Relaxed crystal structures

NdNiPt2Si (P4mm), relaxed in r2SCAN:
{"group": "P4mm", "cell": {"a": 4.06, "c": 5.158}, "sites": [["Nd", "1a", 0, 0, 0], ["Ni", "1b", 0.5, 0.5, 0.1565], ["Pt", "2c", 0.5, 0, 0.4786], ["Si", "1b", 0.5, 0.5, 0.7334]]}

Ho2RuZn3 (R-3m), relaxed in r2SCAN:
{"group": "R-3m", "cell": {"a": 5.255, "c": 13.354}, "sites": [["Ho", "6c", 0, 0, 0.3726], ["Ru", "3a", 0, 0, 0], ["Zn", "9d", 0.5, 0, 0.5]]}

V6RhCu (Pm-3), relaxed in r2SCAN:
{"group": "Pm-3", "cell": {"a": 4.712}, "sites": [["V", "6f", 0.2506, 0, 0.5], ["Rh", "1a", 0, 0, 0], ["Cu", "1b", 0.5, 0.5, 0.5]]}

HoScOs (P-62m), relaxed in r2SCAN:
{"group": "P-62m", "cell": {"a": 7.284, "c": 4.132}, "sites": [["Ho", "3f", 0.415, 0, 0], ["Sc", "3g", 0.7489, 0, 0.5], ["Os", "1a", 0, 0, 0], ["Os", "2d", "1/3", "2/3", 0.5]]}

HoScOs (Pnma), relaxed in r2SCAN:
{"group": "Pnma", "cell": {"a": 7.233, "b": 4.112, "c": 8.577}, "sites": [["Ho", "4c", 0.0263, 0.25, 0.6725], ["Sc", "4c", 0.1435, 0.25, 0.0589], ["Os", "4c", 0.7675, 0.25, 0.1275]]}

La3Pd2In3 (P-62m), relaxed in r2SCAN:
{"group": "P-62m", "cell": {"a": 7.863, "c": 3.969}, "sites": [["La", "3f", 0.4145, 0, 0], ["Pd", "2d", "1/3", "2/3", 0.5], ["In", "3g", 0.7696, 0, 0.5]]}
